Relaxed surfaces of GeF4 (I4/mmm)

Miller indices refer to the conventional cell with roughly a = 3.8 Å, c = 8.0 Å. A slab's termination, or an adsorbate's site, needn't be the most stable one. Unless it was free, the lattice is the bulk crystal's, which may come from another functional.

A (114) slab (28 F and 7 Ge atoms), relaxed in r2SCAN+rVV10 with the first 11 atoms held:
35
Lattice="5.3224 0 0 2.6612 6.6148 0 0 0 24.9614" pbc="T T F"
Ge 2.661 2.332 10.9
F 2.661 5.799 11.117
F 1.331 1.262 11.691
F 3.992 1.262 11.691
F 2.661 3.339 12.264
Ge 5.322 0.191 12.481
F 5.322 3.658 12.697
F 3.992 5.735 13.271
F 6.653 5.735 13.271
F 5.322 1.198 13.845
Ge 5.322 4.665 14.061
F 0.464 0.244 6.509
F 3.454 1.448 7.055
Ge 4.674 0.513 7.738
F 5.509 3.332 7.913
F 6.569 5.597 8.12
F 3.916 5.253 8.464
F 5.358 1.038 9.174
Ge 5.219 4.408 9.208
F 2.7 1.3 9.537
F 1.457 3.419 10.033
F 4.12 3.282 10.161
F 5.474 5.462 10.512
F 2.812 1.535 14.45
F 6.781 3.715 14.8
F 4.118 3.578 14.928
F 5.361 5.697 15.424
Ge 2.557 2.589 15.753
F 2.697 5.959 15.788
F 1.255 1.744 16.498
F 3.908 1.4 16.842
F 2.848 3.665 17.049
Ge 7.335 6.484 17.224
F 6.115 5.549 17.906
F 0.464 0.138 18.452

A (114) slab (28 F and 7 Ge atoms), relaxed in r2SCAN+rVV10 with the first 13 atoms held:
35
Lattice="5.3224 0 0 2.6612 6.6148 0 0 0 26.1089" pbc="T T F"
F 2.661 3.53 11.258
Ge 5.322 0.382 11.474
F 5.322 3.849 11.691
F 3.992 5.926 12.264
F 6.653 5.926 12.264
F 5.322 1.389 12.838
Ge 5.322 4.856 13.054
F 2.661 1.708 13.271
F 3.992 3.785 13.845
F 6.653 3.785 13.845
F 5.322 5.862 14.418
Ge 2.661 2.715 14.635
F 2.661 6.182 14.851
F 4.877 4.864 7.123
F 7.191 6.066 7.652
Ge 5.952 5.185 8.37
F 2.505 1.491 8.542
F 6.692 3.682 8.899
F 4.034 3.427 9.113
F 5.269 5.802 9.769
Ge 2.772 2.531 9.878
F 2.639 5.975 10.107
F 3.91 1.349 10.721
F 1.243 1.506 10.66
F 3.904 1.591 15.449
F 1.249 1.748 15.388
F 2.639 3.737 16.001
Ge 5.433 0.566 16.23
F 5.269 3.91 16.34
F 4.034 6.284 16.996
F 6.692 6.029 17.21
F 5.166 1.605 17.567
Ge 5.952 4.526 17.738
F 1.869 3.645 18.457
F 4.877 4.848 18.986

A (001) slab (16 F and 4 Ge atoms), relaxed in r2SCAN+rVV10:
20
Lattice="3.7635 0 0 0 3.7635 0 0 0 29.0736" pbc="T T F"
F 0 0 6.947
Ge 0 0 8.638
F 1.882 0 8.637
F 0 1.882 8.637
F 0 0 10.333
F 1.882 1.882 10.876
F 1.882 0 12.571
F 0 1.882 12.571
Ge 1.882 1.882 12.571
F 1.882 1.882 14.266
F 0 0 14.808
Ge 0 0 16.503
F 1.882 0 16.503
F 0 1.882 16.503
F 0 0 18.198
F 1.882 1.882 18.74
F 1.882 0 20.437
F 0 1.882 20.437
Ge 1.882 1.882 20.436
F 1.882 1.882 22.126
